Relaxed point defects in CsLaMgTe3 (Cmcm)

Each is one defect in a periodic cell, named by the atoms that it adds and removes. Nearby atoms may have rearranged, and its site needn't be the most stable one. Unless it was free, the lattice is the bulk crystal's, which may come from another functional.

Li in place of one Mg atom (Cs8La8LiMg7Te24, charge +1), relaxed in r2SCAN:
48
Lattice="-7.0602 8.4835 0 -11.767 -8.4835 0 2.3534 8.4835 12.4213" pbc="T T T"
La -14.231 0.08 0.103
La -9.318 0.054 0.118
Te -16.483 -2.094 0.744
Te -7.057 -2.129 0.749
Te -9.396 6.324 0.737
Te -11.798 -1.885 1.696
Cs -9.387 -4.361 3.109
Mg -7.015 -0.664 3.106
Li -11.743 0.44 3.133
Te -4.662 0.901 3.105
Te -14.35 1.176 3.111
Te -9.144 1.214 3.108
Cs -2.505 4.003 3.09
Cs -11.75 4.198 3.101
Cs -6.95 4.191 3.107
Mg -9.394 7.768 3.108
Mg -4.768 7.846 3.109
Te -7.114 9.45 3.11
Te -11.802 -1.893 4.519
Te -9.391 6.321 5.477
Te -14.111 6.351 5.462
Te -4.709 6.379 5.467
La -14.233 0.067 6.116
La -9.304 0.055 6.102
La -11.724 8.426 6.243
La -7.092 8.447 6.249
Te -11.775 1.998 6.848
Te -7.003 2.061 6.964
Te -9.411 10.558 7.04
Te -4.764 10.571 7.002
Cs -9.427 4.28 9.052
Te -9.434 -1.036 9.226
Mg -11.769 0.604 9.248
Te -2.332 7.439 9.226
Mg -7.057 0.577 9.311
Cs -14.117 4.32 9.278
Mg -4.708 9.049 9.325
Cs -4.706 4.324 9.35
Te -11.745 7.446 9.412
Te -7.086 7.445 9.418
Mg -9.416 9.092 9.387
Cs -7.07 12.759 9.578
Te -7.115 2.101 11.634
Te 0 10.558 11.592
Te -4.644 10.532 11.674
Te -9.416 10.494 11.781
La -2.307 8.419 12.393
La 2.321 8.457 12.391

Li in place of one Mg atom (Cs8La8LiMg7Te24, atomic moments summing to 0.5 μB), relaxed in r2SCAN:
48
Lattice="-7.0602 8.4835 0 -11.767 -8.4835 0 2.3534 8.4835 12.4213" pbc="T T T"
La -14.149 0.04 0.093
La -9.392 0.016 0.094
Te -16.479 -2.083 0.766
Te -7.059 -2.111 0.767
Te -9.402 6.345 0.751
Te -11.783 -1.938 1.246
Cs -9.428 -4.312 3.11
Mg -7.036 -0.612 3.107
Li -11.767 0.047 3.102
Te -4.663 0.959 3.104
Te -14.286 1.169 3.111
Te -9.242 1.164 3.106
Cs -2.423 4.106 3.1
Cs -11.764 4.155 3.107
Cs -6.981 4.177 3.112
Mg -9.4 7.802 3.109
Mg -4.734 7.891 3.112
Te -7.103 9.478 3.108
Te -11.789 -1.935 4.969
Te -7.052 -2.108 5.447
Te -9.397 6.344 5.467
Te -4.705 6.396 5.456
La -14.151 0.036 6.126
La -9.389 0.017 6.115
La -11.751 8.446 6.231
La -7.072 8.463 6.231
Te -11.772 2.065 6.93
Te -7.037 2.069 6.964
Te -9.414 10.561 7.005
Te -4.739 10.563 6.998
Cs -9.41 4.292 9.178
Te -9.427 -1.027 9.263
Mg -11.767 0.609 9.285
Mg -7.059 0.592 9.308
Cs -14.119 4.316 9.3
Cs -4.708 4.317 9.332
Te -2.335 7.446 9.263
Mg -4.706 9.06 9.326
Te -7.079 7.449 9.372
Te -11.752 7.452 9.376
Mg -9.417 9.094 9.352
Cs -7.055 12.772 9.455
Te -7.088 2.089 11.64
Te 0.001 10.559 11.631
Te -4.671 10.54 11.669
Te -9.411 10.552 11.705
La -2.334 8.439 12.407
La 2.342 8.467 12.405
